Relaxed structures: P4/nmm BaHBr(101) on Pnnm RuSb2(110)

3 cells of BaHBr(101) on 4 of RuSb2(110), with [1-1-1] along [1-11]; the film is strained by +3.4% and −4.9% in the plane and +0.9% along its normal. The learned potential PET-MAD placed the film on the substrate, for up to three pairs of terminations. DFT then relaxed up to 6 Å on each side of the interface, with the rest of the substrate held and the rest of the film rigid, and the same atoms of each slab alone.

The interface (30 Ba, 30 Br, 30 H, 40 Ru and 80 Sb atoms), relaxed in r2SCAN+rVV10:
210
Lattice="3.2012 8.9645 0 -12.8049 0 0 0 0 56" pbc="T T F"
Sb -9.603 3.891 7.24
Sb -6.402 3.891 7.24
Sb -3.2 3.891 7.24
Sb 0.001 3.891 7.24
Sb -8.001 8.887 8.184
Sb -4.799 8.887 8.184
Sb -1.598 8.887 8.184
Sb 1.603 8.887 8.184
Ru -11.205 2.451 8.869
Ru -8.003 2.451 8.869
Ru -4.802 2.451 8.869
Ru -1.601 2.451 8.869
Ru -9.603 6.933 8.956
Ru -6.402 6.933 8.956
Ru -3.201 6.933 8.956
Ru 0 6.933 8.956
Sb -8 4.994 9.766
Sb -4.798 4.994 9.766
Sb -1.597 4.994 9.766
Sb 1.604 4.994 9.766
Sb -9.602 1.89 10.93
Sb -6.401 1.89 10.93
Sb -3.199 1.89 10.93
Sb 0.002 1.89 10.93
Sb -9.603 8.002 11.328
Sb -6.402 8.002 11.328
Sb -3.201 8.002 11.328
Sb 0 8.002 11.328
Sb -8.003 4.89 12.596
Sb -4.802 4.89 12.596
Sb -1.601 4.89 12.596
Sb 1.601 4.89 12.596
Ru -9.604 2.922 13.382
Ru -6.403 2.922 13.382
Ru -3.201 2.922 13.382
Ru 0 2.922 13.382
Ru -8.003 7.405 13.382
Ru -4.802 7.405 13.382
Ru -1.601 7.405 13.382
Ru 1.601 7.405 13.382
Sb -11.204 0.955 14.167
Sb -8.003 0.955 14.167
Sb -4.802 0.955 14.167
Sb -1.601 0.955 14.167
Sb -9.604 6.853 15.427
Sb -6.403 6.853 15.427
Sb -3.201 6.853 15.427
Sb 0 6.853 15.427
Sb -9.604 3.994 15.788
Sb -6.403 3.994 15.788
Sb -3.201 3.994 15.788
Sb 0 3.994 15.788
Sb -11.204 0.928 17.048
Sb -8.003 0.928 17.048
Sb -4.802 0.928 17.048
Sb -1.601 0.928 17.048
Ru -11.204 3.442 17.834
Ru -8.003 3.442 17.834
Ru -4.802 3.442 17.834
Ru -1.601 3.442 17.834
Ru -9.604 7.925 17.834
Ru -6.403 7.925 17.834
Ru -3.201 7.925 17.834
Ru 0 7.925 17.834
Sb -8.003 5.957 18.619
Sb -4.802 5.957 18.619
Sb -1.601 5.957 18.619
Sb 1.601 5.957 18.619
Sb -9.604 2.891 19.879
Sb -6.402 2.891 19.879
Sb -3.201 2.891 19.879
Sb 0 2.891 19.879
Sb -9.604 0.032 20.24
Sb -6.403 0.032 20.24
Sb -3.201 0.032 20.24
Sb 0 0.032 20.24
Sb -8.003 5.93 21.5
Sb -4.802 5.93 21.5
Sb -1.601 5.93 21.5
Sb 1.601 5.93 21.5
Ru -9.604 3.962 22.285
Ru -6.403 3.962 22.285
Ru -3.201 3.962 22.285
Ru 0 3.962 22.285
Ru -8.003 8.445 22.285
Ru -4.802 8.445 22.285
Ru -1.601 8.445 22.285
Ru 1.601 8.445 22.285
Sb -11.204 1.994 23.071
Sb -8.003 1.994 23.071
Sb -4.802 1.994 23.071
Sb -1.601 1.994 23.071
Sb -9.602 7.839 24.315
Sb -6.403 7.793 24.288
Sb -3.215 7.877 24.361
Sb 0.013 7.892 24.358
Sb -6.404 4.932 24.726
Sb -9.636 4.982 24.737
Sb -3.212 5.007 24.722
Sb 0.013 5.019 24.727
Sb -4.81 1.799 25.855
Sb -8.132 1.88 25.874
Sb -1.439 1.916 25.894
Sb -11.189 1.933 26.033
Ru -6.415 8.804 26.628
Ru -3.068 0.039 26.696
Ru -1.601 4.471 26.723
Ru -9.511 8.853 26.658
Ru -6.557 0.023 26.753
Ru -4.83 4.337 26.755
Ru -8.042 4.378 26.773
Ru 1.608 4.502 26.83
Sb -7.976 6.875 27.332
Sb -4.778 6.89 27.449
Sb -1.555 7.069 27.593
Sb 1.641 7.062 27.669
Sb -3.073 2.871 28.17
Sb -6.449 2.735 28.265
Sb -9.643 3.56 28.75
Sb -0.116 4.794 28.868
Br -0.363 1.429 30.129
H -9.545 4.884 30.071
Br -6.937 7.441 30.389
Br -3.651 4.657 30.628
H 0.279 8.104 30.986
H -6.018 2.052 31.139
Ba -10.097 7.513 31.379
Ba -3.536 1.52 31.562
Ba -6.707 4.449 31.562
Ba -7.846 0.402 31.837
Ba -11.194 3.263 31.933
Ba -1.359 6.427 31.951
H -8.628 2.773 32.528
H 1.077 5.703 32.586
H -2.2 8.769 32.616
Br -11.021 0.396 33.36
Br -1.361 3.409 33.362
Br -4.584 6.487 33.418
Br -8.64 5.776 33.912
Br -5.377 2.84 34.117
Br 1.022 8.761 34.052
H -7.842 0.492 34.576
H -11.038 3.422 34.616
H -1.402 6.422 34.646
Ba -8.578 2.822 35.377
Ba 1.044 5.794 35.394
Ba -2.188 8.787 35.381
Ba 0.029 1.736 35.824
Ba -3.172 4.724 35.824
Ba -6.373 7.713 35.824
H -10.305 1.125 36.596
H -0.701 4.113 36.596
H -3.902 7.101 36.596
Br -3.14 1.749 37.185
Br -6.341 4.737 37.185
Br -9.542 7.726 37.185
Br -7.138 1.158 37.932
Br -10.339 4.146 37.932
Br -0.736 7.135 37.932
H 0.018 1.788 38.529
H -3.183 4.777 38.529
H -6.385 7.765 38.529
Ba -10.312 1.173 39.297
Ba -0.708 4.162 39.297
Ba -3.909 7.15 39.297
Ba -1.73 0.094 39.708
Ba -4.931 3.082 39.708
Ba -8.133 6.07 39.708
H -2.461 2.471 40.48
H -5.662 5.459 40.48
H -8.863 8.447 40.48
Br -4.899 0.107 41.069
Br -8.101 3.095 41.069
Br 1.503 6.083 41.069
Br 0.706 2.504 41.816
Br -2.495 5.492 41.816
Br -5.697 8.48 41.816
H -1.742 0.146 42.412
H -4.943 3.134 42.412
H -8.144 6.122 42.412
Ba -2.468 2.519 43.181
Ba -5.669 5.507 43.181
Ba -8.87 8.495 43.181
Ba -6.691 1.439 43.591
Ba -9.892 4.428 43.591
Ba -0.289 7.416 43.591
H -4.222 0.816 44.367
H -7.423 3.804 44.367
H 2.181 6.792 44.367
Br -9.829 1.449 44.982
Br -0.225 4.437 44.982
Br -3.426 7.425 44.982
Br -1.056 0.837 45.624
Br -4.257 3.825 45.624
Br -7.458 6.813 45.624
H -6.658 1.5 46.398
H -9.859 4.488 46.398
H -0.255 7.476 46.398
Ba -4.188 0.887 47.041
Ba -7.39 3.876 47.041
Ba 2.214 6.864 47.041
Ba -11.664 2.69 47.555
Ba -2.061 5.679 47.555
Ba -5.262 8.667 47.555
H -9.084 2.197 48.211
H 0.52 5.185 48.211
H -2.682 8.173 48.211
Br -2 2.655 48.785
Br -5.202 5.643 48.785
Br -8.403 8.631 48.785

The strained slab of P4/nmm BaHBr(101) alone (30 Ba, 30 Br and 30 H atoms), relaxed in r2SCAN+rVV10:
90
Lattice="3.2012 8.9645 0 -12.8049 0 0 0 0 32" pbc="T T F"
Br -0.441 1.584 6.731
Br -3.642 4.573 6.731
Br -6.843 7.561 6.732
H -6.173 2.018 7.305
H -9.373 5.005 7.307
H 0.23 7.994 7.308
Ba -3.569 1.553 7.955
Ba -6.77 4.541 7.956
Ba -9.972 7.528 7.956
Ba -7.864 0.361 8.462
Ba -11.066 3.348 8.462
Ba -1.461 6.337 8.463
H -8.601 2.735 9.097
H 1.003 5.723 9.095
H -2.198 8.711 9.097
Br -10.989 0.412 9.877
Br -1.386 3.399 9.876
Br -4.586 6.389 9.877
Br -5.407 2.795 10.514
Br -8.608 5.784 10.514
Br 0.995 8.771 10.514
H -7.83 0.44 11.13
H -11.031 3.429 11.13
H -1.426 6.416 11.13
Ba -8.565 2.809 11.9
Ba 1.039 5.797 11.901
Ba -2.163 8.784 11.9
Ba 0.034 1.71 12.331
Ba -3.168 4.698 12.331
Ba -6.369 7.686 12.331
H -10.3 1.099 13.103
H -0.697 4.087 13.103
H -3.898 7.075 13.103
Br -3.135 1.723 13.692
Br -6.337 4.711 13.692
Br -9.538 7.7 13.692
Br -7.134 1.132 14.439
Br -10.335 4.12 14.439
Br -0.732 7.109 14.439
H 0.022 1.762 15.035
H -3.179 4.75 15.035
H -6.38 7.739 15.035
Ba -10.307 1.147 15.804
Ba -0.704 4.136 15.804
Ba -3.905 7.124 15.804
Ba -1.726 0.068 16.214
Ba -4.927 3.056 16.214
Ba -8.128 6.044 16.214
H -2.456 2.445 16.986
H -5.657 5.433 16.986
H -8.859 8.421 16.986
Br -4.895 0.081 17.576
Br -8.096 3.069 17.576
Br 1.508 6.057 17.576
Br 0.71 2.478 18.323
Br -2.491 5.466 18.323
Br -5.692 8.454 18.323
H -1.737 0.12 18.919
H -4.939 3.108 18.919
H -8.14 6.096 18.919
Ba -2.463 2.493 19.688
Ba -5.665 5.481 19.688
Ba -8.866 8.469 19.688
Ba -6.687 1.413 20.098
Ba -9.888 4.401 20.098
Ba -0.284 7.39 20.098
H -4.217 0.789 20.874
H -7.419 3.778 20.874
H 2.185 6.766 20.874
Br -9.824 1.423 21.489
Br -0.221 4.411 21.489
Br -3.422 7.399 21.489
Br -1.051 0.811 22.131
Br -4.253 3.799 22.131
Br -7.454 6.787 22.131
H -6.653 1.473 22.905
H -9.855 4.462 22.905
H -0.251 7.45 22.905
Ba -4.184 0.861 23.547
Ba -7.385 3.85 23.547
Ba 2.218 6.838 23.547
Ba -11.66 2.664 24.062
Ba -2.056 5.652 24.062
Ba -5.257 8.641 24.062
H -9.08 2.171 24.718
H 0.524 5.159 24.718
H -2.677 8.147 24.718
Br -1.996 2.629 25.292
Br -5.197 5.617 25.292
Br -8.399 8.605 25.292
